Relaxed structures: Im-3m Na(110) on C2/m NbAs2(001)

8 cells of Na(110) on 6 of NbAs2(001), with [1-1-2] along [110]; the film is strained by −0.3% and −3.1% in the plane and +1.4% along its normal. The learned potential PET-MAD placed the film on the substrate, for up to three pairs of terminations. DFT then relaxed up to 6 Å on each side of the interface, with the rest of the substrate held and the rest of the film rigid, and the same atoms of each slab alone.

The interface (As48Na32Nb24), relaxed in r2SCAN+rVV10:
104
Lattice="-3.4045 9.3619 0 -10.2135 0 0 0 0 38.4" pbc="T T F"
As -10.213 3.138 7.547
As -6.808 3.138 7.547
As -3.404 3.138 7.547
As -11.915 7.819 7.547
As -8.511 7.819 7.547
As -5.106 7.819 7.547
Nb -8.51 1.639 8.938
Nb -5.106 1.639 8.938
Nb -1.701 1.639 8.938
Nb -10.213 6.32 8.938
Nb -6.808 6.32 8.938
Nb -3.404 6.32 8.938
As -8.508 4.295 9.492
As -5.103 4.295 9.492
As -1.699 4.295 9.492
As -10.21 8.976 9.492
As -6.806 8.976 9.492
As -3.401 8.976 9.492
As -10.213 2.13 11.037
As -6.809 2.13 11.037
As -3.404 2.13 11.037
As -11.916 6.811 11.037
As -8.511 6.811 11.037
As -5.107 6.811 11.037
Nb -8.51 0.12 11.629
Nb -5.106 0.12 11.629
Nb -1.701 0.12 11.629
Nb -10.213 4.801 11.629
Nb -6.808 4.801 11.629
Nb -3.404 4.801 11.629
As -8.511 3.963 13.493
As -5.107 3.963 13.493
As -1.702 3.963 13.493
As -10.213 8.644 13.493
As -6.809 8.644 13.493
As -3.405 8.644 13.493
As -8.511 1.551 13.881
As -5.107 1.551 13.881
As -1.702 1.551 13.881
As -10.213 6.232 13.881
As -6.809 6.232 13.881
As -3.405 6.232 13.881
Nb -3.408 0.717 15.747
Nb -5.107 5.405 15.742
Nb -10.212 0.717 15.759
Nb -6.812 0.723 15.756
Nb -11.922 5.402 15.75
Nb -8.515 5.407 15.752
As -10.203 3.394 16.367
As -6.812 3.401 16.363
As -3.408 3.395 16.368
As -11.912 8.083 16.421
As -8.514 8.081 16.376
As -5.102 8.082 16.421
As -6.799 6.006 17.734
As -8.511 1.33 17.768
As -5.098 1.306 17.773
As -1.718 1.348 17.758
As -10.226 5.995 17.757
As -3.416 6.052 17.772
Nb -5.081 3.998 18.424
Nb -1.73 3.976 18.426
Nb -8.502 3.958 18.452
Nb -10.201 8.644 18.489
Nb -6.812 8.661 18.467
Nb -3.409 8.744 18.524
As -10.218 3.185 20.182
As -6.771 3.283 20.266
As -8.513 7.744 20.297
As -11.897 8.35 20.413
As -3.396 4.036 20.468
Na -6.058 6.076 20.479
As -5.135 8.709 20.485
Na -10.933 5.85 20.639
Na -4.773 1.291 20.699
Na -8.551 1.492 21.543
Na -1.849 1.968 21.804
Na -3.451 6.801 21.912
Na -8.499 4.838 22.017
Na -5.184 3.757 22.735
Na -6.748 8.231 22.776
Na -10.194 8.285 22.873
Na -10.983 4.186 24.859
Na -0.505 0.317 24.989
Na -3.997 1.481 25.126
Na -7.526 2.176 25.15
Na -7.546 5.84 25.264
Na -4.079 6.036 25.316
Na -5.771 0.65 28.072
Na -2.366 1.821 28.072
Na -9.175 2.991 28.072
Na -5.771 4.161 28.072
Na -2.366 5.331 28.072
Na -9.175 6.502 28.072
Na -5.771 7.672 28.072
Na -12.58 8.842 28.072
Na -0.664 0.654 31.068
Na -7.473 1.825 31.068
Na -4.068 2.995 31.068
Na -10.877 4.165 31.068
Na -7.473 5.335 31.068
Na -4.068 6.506 31.068
Na -10.877 7.676 31.068
Na -7.473 8.846 31.068

The strained slab of Im-3m Na(110) alone (Na32), relaxed in r2SCAN+rVV10:
32
Lattice="-3.4045 9.3619 0 -10.2135 0 0 0 0 22.4" pbc="T T F"
Na -5.746 0.655 6.754
Na -2.342 1.825 6.754
Na -9.151 2.995 6.754
Na -5.746 4.165 6.754
Na -2.342 5.336 6.754
Na -9.151 6.506 6.754
Na -5.746 7.676 6.754
Na -12.555 8.846 6.754
Na -0.638 0.655 9.69
Na -7.447 1.825 9.69
Na -4.043 2.996 9.69
Na -10.852 4.166 9.69
Na -7.447 5.336 9.69
Na -4.043 6.506 9.69
Na -10.852 7.677 9.69
Na -7.447 8.847 9.69
Na -5.742 0.649 12.65
Na -2.338 1.819 12.65
Na -9.147 2.989 12.65
Na -5.742 4.159 12.65
Na -2.338 5.33 12.65
Na -9.147 6.5 12.65
Na -5.742 7.67 12.65
Na -12.551 8.84 12.65
Na -0.635 0.653 15.646
Na -7.444 1.823 15.646
Na -4.04 2.993 15.646
Na -10.849 4.163 15.646
Na -7.444 5.334 15.646
Na -4.04 6.504 15.646
Na -10.849 7.674 15.646
Na -7.444 8.844 15.646

The interface (As48Na32Nb24), relaxed in r2SCAN+rVV10:
104
Lattice="-3.4045 9.3619 0 -10.2135 0 0 0 0 38.4" pbc="T T F"
As -8.51 0.723 7.634
As -5.106 0.723 7.634
As -1.701 0.723 7.634
As -10.212 5.404 7.634
As -6.808 5.404 7.634
As -3.403 5.404 7.634
As -10.212 2.425 8.091
As -6.808 2.425 8.091
As -3.403 2.425 8.091
As -11.915 7.106 8.091
As -8.51 7.106 8.091
As -5.106 7.106 8.091
Nb -8.513 1.637 10.115
Nb -5.108 1.637 10.115
Nb -1.704 1.637 10.115
Nb -10.215 6.318 10.115
Nb -6.81 6.318 10.115
Nb -3.406 6.318 10.115
As -8.509 4.31 10.628
As -5.105 4.31 10.628
As -1.7 4.31 10.628
As -10.211 8.991 10.628
As -6.807 8.991 10.628
As -3.402 8.991 10.628
As -10.216 2.135 12.187
As -6.812 2.135 12.187
As -3.407 2.135 12.187
As -11.919 6.815 12.187
As -8.514 6.815 12.187
As -5.11 6.815 12.187
Nb -8.511 0.115 12.744
Nb -5.107 0.115 12.744
Nb -1.702 0.115 12.744
Nb -10.213 4.796 12.744
Nb -6.809 4.796 12.744
Nb -3.405 4.796 12.744
As -8.511 3.963 14.617
As -5.107 3.963 14.617
As -1.702 3.963 14.617
As -10.213 8.644 14.617
As -6.809 8.644 14.617
As -3.405 8.644 14.617
As -8.498 1.506 15.019
As -5.106 1.507 15.022
As -1.704 1.503 15.019
As -10.21 6.184 15.024
As -6.805 6.181 15.024
As -3.405 6.181 15.02
Nb -10.215 0.739 16.931
Nb -6.809 0.748 16.94
Nb -3.401 0.739 16.941
Nb -11.918 5.425 16.942
Nb -8.505 5.421 16.946
Nb -5.102 5.418 16.942
As -10.21 3.326 17.112
As -11.926 8.008 17.114
As -8.502 8.011 17.135
As -5.115 7.991 17.106
As -6.791 3.323 17.16
As -3.396 3.323 17.153
Nb -8.534 2.949 19.002
Nb -5.07 2.975 19.045
Nb -1.669 2.98 19.023
Nb -6.805 7.637 19.02
Nb -10.22 7.654 18.983
Nb -3.426 7.662 18.991
As -8.456 0.371 19.338
As -1.671 0.406 19.256
As -10.248 5.099 19.316
As -5.088 0.361 19.42
As -6.849 5.038 19.376
As -3.41 5.086 19.391
Na -10.086 1.185 21.598
Na -6.655 1.809 21.638
Na -3.049 0.424 21.743
Na -5.361 6.17 21.662
Na -12.05 6.818 21.652
Na -8.964 4.59 21.881
Na -8.863 7.85 21.895
Na -3.001 3.606 21.997
Na -4.216 8.28 24.6
Na -11.062 9.338 24.717
Na -11.03 2.434 24.799
Na -4.29 1.262 24.876
Na -7.526 3.51 24.867
Na -10.934 5.873 24.877
Na -7.512 7.053 24.899
Na -4.188 4.809 24.981
Na -2.469 0.081 27.788
Na -9.278 1.252 27.788
Na -5.874 2.422 27.788
Na -2.469 3.592 27.788
Na -9.278 4.762 27.788
Na -5.874 5.933 27.788
Na -12.683 7.103 27.788
Na -9.278 8.273 27.788
Na -7.576 0.085 30.784
Na -4.171 1.256 30.784
Na -10.981 2.426 30.784
Na -7.576 3.596 30.784
Na -4.171 4.766 30.784
Na -10.981 5.937 30.784
Na -7.576 7.107 30.784
Na -4.171 8.277 30.784

The interface (As48Na32Nb24), relaxed in r2SCAN+rVV10:
104
Lattice="-3.4045 9.3619 0 -10.2135 0 0 0 0 36" pbc="T T F"
As -8.521 1.172 6.566
As -5.117 1.172 6.566
As -1.712 1.172 6.566
As -10.223 5.853 6.566
As -6.819 5.853 6.566
As -3.414 5.853 6.566
Nb -10.214 3.282 6.905
Nb -6.809 3.282 6.905
Nb -3.405 3.282 6.905
Nb -11.916 7.963 6.905
Nb -8.512 7.963 6.905
Nb -5.107 7.963 6.905
As -8.512 3.015 8.787
As -5.107 3.015 8.787
As -1.703 3.015 8.787
As -10.214 7.696 8.787
As -6.81 7.696 8.787
As -3.405 7.696 8.787
Nb -10.214 0.925 8.948
Nb -6.81 0.925 8.948
Nb -3.405 0.925 8.948
Nb -11.917 5.606 8.948
Nb -8.512 5.606 8.948
Nb -5.108 5.606 8.948
As -8.512 0.148 10.881
As -5.108 0.148 10.881
As -1.703 0.148 10.881
As -10.215 4.829 10.881
As -6.81 4.829 10.881
As -3.406 4.829 10.881
As -10.213 2.383 11.285
As -6.809 2.383 11.285
As -3.405 2.383 11.285
As -11.916 7.064 11.285
As -8.511 7.064 11.285
As -5.107 7.064 11.285
Nb -8.511 1.55 13.158
Nb -5.107 1.55 13.158
Nb -1.702 1.55 13.158
Nb -10.213 6.231 13.158
Nb -6.809 6.231 13.158
Nb -3.405 6.231 13.158
As -1.709 4.225 13.748
As -8.505 4.219 13.755
As -5.109 4.224 13.76
As -10.219 8.91 13.788
As -6.793 8.903 13.768
As -3.392 8.902 13.777
As -10.202 2.146 15.162
As -6.809 2.149 15.207
As -3.394 2.134 15.212
As -11.917 6.818 15.231
As -8.514 6.814 15.224
As -5.108 6.836 15.169
Nb -5.074 0.09 15.838
Nb -10.221 4.771 15.79
Nb -6.789 4.808 15.841
Nb -3.446 4.777 15.843
Nb -1.675 0.145 15.853
Nb -8.503 0.15 15.883
As -1.707 3.796 17.533
As -5.175 3.761 17.617
As -8.518 3.92 17.637
As -3.401 8.502 17.598
As -6.744 8.664 17.704
As -10.138 8.758 17.713
As -3.795 6.133 18.119
As -6.374 6.2 18.106
As -5.121 1.32 18.16
As -1.25 1.444 18.247
As -8.894 1.512 18.221
As -10.311 5.429 18.407
Na -8.484 7.316 19.829
Na -11.93 7.624 19.77
Na -5.004 7.946 20.124
Na -6.45 4.265 20.244
Na -2.882 4.507 20.279
Na -3.307 1.248 20.377
Na -9.944 3.066 20.432
Na -6.908 0.963 20.454
Na -0.969 0.59 23.316
Na -11.221 7.64 23.343
Na -4.525 2.907 23.388
Na -7.938 5.268 23.387
Na -4.439 6.402 23.391
Na -7.806 8.768 23.384
Na -7.88 1.85 23.585
Na -11.366 4.084 23.551
Na -6.163 0.597 26.367
Na -2.759 1.767 26.367
Na -9.568 2.937 26.367
Na -6.163 4.108 26.367
Na -2.759 5.278 26.367
Na -9.568 6.448 26.367
Na -6.163 7.618 26.367
Na -12.972 8.789 26.367
Na -1.056 0.601 29.363
Na -7.865 1.771 29.363
Na -4.461 2.941 29.363
Na -11.27 4.112 29.363
Na -7.865 5.282 29.363
Na -4.461 6.452 29.363
Na -11.27 7.622 29.363
Na -7.865 8.793 29.363
